Relaxed structures: TiNbSe

In TiNbSe, one Se atom in 8 was replaced by P, Br or Te. All runs used one cell of 24 atoms, in which the atoms and the lattice relaxed.

TiNbSe (P4/nmm), relaxed in rVV10:
{"group": "P4/nmm", "origin": 2, "cell": {"a": 3.385, "c": 10.069}, "sites": [["Nb", "2c", 0.25, 0.25, 0.9237], ["Se", "2c", 0.25, 0.25, 0.6447], ["Ti", "2c", 0.25, 0.25, 0.2457]]}

P substituting for Se in TiNbSe (P4/nmm), 1 in 8, relaxed in r2SCAN+D3(BJ):
{"group": "I4mm", "cell": {"a": 6.695, "c": 19.281}, "sites": [["Nb", "2a", 0, 0, 0.4627], ["Nb", "2a", 0, 0, 0.9603], ["Nb", "4b", 0, 0.5, 0.4612], ["Nb", "8c", 0.2492, 0.2492, 0.0385], ["P", "2a", 0, 0, 0.3281], ["Se", "2a", 0, 0, 0.8185], ["Se", "4b", 0, 0.5, 0.3187], ["Se", "8c", 0.2494, 0.2494, 0.1813], ["Ti", "2a", 0, 0, 0.1272], ["Ti", "2a", 0, 0, 0.6274], ["Ti", "4b", 0, 0.5, 0.1271], ["Ti", "8c", 0.2463, 0.2463, 0.3706]]}

P substituting for Se in TiNbSe (P4/nmm), 1 in 8, relaxed in rVV10:
{"group": "I4mm", "cell": {"a": 6.77, "c": 19.888}, "sites": [["Nb", "2a", 0, 0, 0.4632], ["Nb", "2a", 0, 0, 0.9605], ["Nb", "4b", 0, 0.5, 0.4614], ["Nb", "8c", 0.2492, 0.2492, 0.0382], ["P", "2a", 0, 0, 0.331], ["Se", "2a", 0, 0, 0.8202], ["Se", "4b", 0, 0.5, 0.3201], ["Se", "8c", 0.2495, 0.2495, 0.1795], ["Ti", "2a", 0, 0, 0.124], ["Ti", "2a", 0, 0, 0.6243], ["Ti", "4b", 0, 0.5, 0.1241], ["Ti", "8c", 0.2462, 0.2462, 0.3737]]}

Br substituting for Se in TiNbSe (P4/nmm), 1 in 8, relaxed in r2SCAN+D3(BJ):
{"group": "I4mm", "cell": {"a": 6.689, "c": 19.766}, "sites": [["Br", "2a", 0, 0, 0.3168], ["Nb", "2a", 0, 0, 0.4606], ["Nb", "2a", 0, 0, 0.9623], ["Nb", "4b", 0, 0.5, 0.4618], ["Nb", "8c", 0.2495, 0.2495, 0.5382], ["Se", "2a", 0, 0, 0.822], ["Se", "4b", 0, 0.5, 0.3223], ["Se", "8c", 0.2499, 0.2499, 0.6777], ["Ti", "2a", 0, 0, 0.1239], ["Ti", "2a", 0, 0, 0.6242], ["Ti", "4b", 0, 0.5, 0.1242], ["Ti", "8c", 0.2467, 0.2467, 0.8775]]}

Br substituting for Se in TiNbSe (P4/nmm), 1 in 8, relaxed in rVV10:
{"group": "I4mm", "cell": {"a": 6.771, "c": 20.268}, "sites": [["Br", "2a", 0, 0, 0.3171], ["Nb", "2a", 0, 0, 0.4611], ["Nb", "2a", 0, 0, 0.9625], ["Nb", "4b", 0, 0.5, 0.4622], ["Nb", "8c", 0.2496, 0.2496, 0.538], ["Se", "2a", 0, 0, 0.8229], ["Se", "4b", 0, 0.5, 0.3235], ["Se", "8c", 0.2498, 0.2498, 0.6767], ["Ti", "2a", 0, 0, 0.1219], ["Ti", "2a", 0, 0, 0.6219], ["Ti", "4b", 0, 0.5, 0.122], ["Ti", "8c", 0.2467, 0.2467, 0.8797]]}

Te substituting for Se in TiNbSe (P4/nmm), 1 in 8, relaxed in r2SCAN+D3(BJ):
{"group": "I4mm", "cell": {"a": 6.714, "c": 19.914}, "sites": [["Nb", "2a", 0, 0, 0.4606], ["Nb", "2a", 0, 0, 0.9634], ["Nb", "4b", 0, 0.5, 0.4629], ["Nb", "8c", 0.2497, 0.2497, 0.5381], ["Se", "2a", 0, 0, 0.8237], ["Se", "4b", 0, 0.5, 0.3254], ["Se", "8c", 0.2485, 0.2485, 0.6761], ["Te", "2a", 0, 0, 0.3104], ["Ti", "2a", 0, 0, 0.1251], ["Ti", "2a", 0, 0, 0.6227], ["Ti", "4b", 0, 0.5, 0.1239], ["Ti", "8c", 0.2469, 0.2469, 0.8782]]}

Te substituting for Se in TiNbSe (P4/nmm), 1 in 8, relaxed in rVV10:
{"group": "I4mm", "cell": {"a": 6.793, "c": 20.45}, "sites": [["Nb", "2a", 0, 0, 0.4608], ["Nb", "2a", 0, 0, 0.9636], ["Nb", "4b", 0, 0.5, 0.4633], ["Nb", "8c", 0.2497, 0.2497, 0.5379], ["Se", "2a", 0, 0, 0.8249], ["Se", "4b", 0, 0.5, 0.3268], ["Se", "8c", 0.2488, 0.2488, 0.675], ["Te", "2a", 0, 0, 0.3116], ["Ti", "2a", 0, 0, 0.1222], ["Ti", "2a", 0, 0, 0.6205], ["Ti", "4b", 0, 0.5, 0.1213], ["Ti", "8c", 0.2472, 0.2472, 0.8805]]}
